Computed properties of KLa2MnO5 (Immm)

KLa2MnO5 was built from KY2MnO5 (Immm; itself a constructed crystal) by replacing Y by La.

We optimised the atoms and lattice with plane-wave r2SCAN in our DFT code, keeping the symmetry. For comparison we relaxed it with PBEsol (our DFT code) and the machine-learned potential SevenNet-0.

Computing times, on virtual CPUs of a shared AMD EPYC server
Method | k-points | One run
r2SCAN (our DFT code) | 8×8×8 | 2 min on 1 CPU
r2SCAN (GPAW) | 8×8×8 | not given
PBEsol (our DFT code) | 8×8×8 | 81 s on 1 CPU
r2SCAN-L (VASP) | 8×8×8 | not given
r2SCAN+rVV10 (our DFT code) | 8×8×8 | 83 s on 1 CPU
HISS (our DFT code) | 8×8×8 | 57 s on 16 CPUs
HSE06 (our DFT code) | 8×8×8 | 69 s on 16 CPUs
SevenNet-0 | n/a | under 1 s on 1 CPU
PBEsol+DMFT (w2dynamics) | 10×10×10 | not given
One run is the wall time to compute the 9-atom cell from scratch, at fixed geometry with those k-points, plus any analysis of its bands, orbitals and charges, which differs between methods. DMFT's k-points and times are for primitive cells, which can have fewer atoms, and one run covers its bands and all the iterations of its loop.

A machine-learned potential finds that this structure, once disturbed, distorts and gains at least 15 meV per atom. r2SCAN often misses the gap of magnetic compounds like this one. The formation energy's elemental references include antiferromagnetic fcc Mn. The density of states is a broadened average over interpolated bands, and can be 20% or more from the value at the Fermi level itself. Bulk KLa2MnO5 was computed with parallel spins. At its relaxed geometry under PBEsol, the lower of two antiparallel starts ends about 20 meV per magnetic atom higher, and no other order was tried. The k-mesh alone can make changes of about 3% in the density of states, so its trend here is hardly resolved.

Property | r2SCAN | PBEsol | SevenNet-0
Formation energy (eV/atom) | −2.890 | −2.643 | n/a
Spin moment per atom (μB) | 0.44 | 0.44 | n/a
Volume per atom (Å³) | 15.33 | 14.97 | 15.66
Density of states within 0.4 eV of E_F (states/eV per atom) | 0.17 | 0.19 | n/a

It has no band gap in r2SCAN, and the states at the Fermi level are mainly Mn d and O p. Dynamical mean-field theory (PBEsol+DMFT in w2dynamics; U = 6.8 eV and J = 0.76 eV on Mn d; a static U of 8 eV on O p; no 4f states) describes the paramagnet at 600 K. Such results depend on U and J, and some true Mott insulators stay metals. The paramagnet is a bad metal, in which d electrons of Mn scatter too strongly to form quasiparticles, so it has no mass enhancement. It has unscreened d moments of up to 3.9 μB.

At 0 K, SevenNet-0 finds it unstable against strain.

The crystal is orthorhombic (Immm). Its primitive cell in extended XYZ format, in Å:
9
Lattice="-3.9131 0 0 0 6.1678 0 1.9566 -3.0839 -5.7174" pbc="T T T"
O 0 3.084 0
O -1.957 4.449 -1.616
O 0 -1.365 -4.101
O -1.957 1.718 -1.616
O 0 1.365 -4.101
K 0 0 0
Mn -1.957 3.084 0
La 0 3.084 -2.438
La -1.957 0 -3.279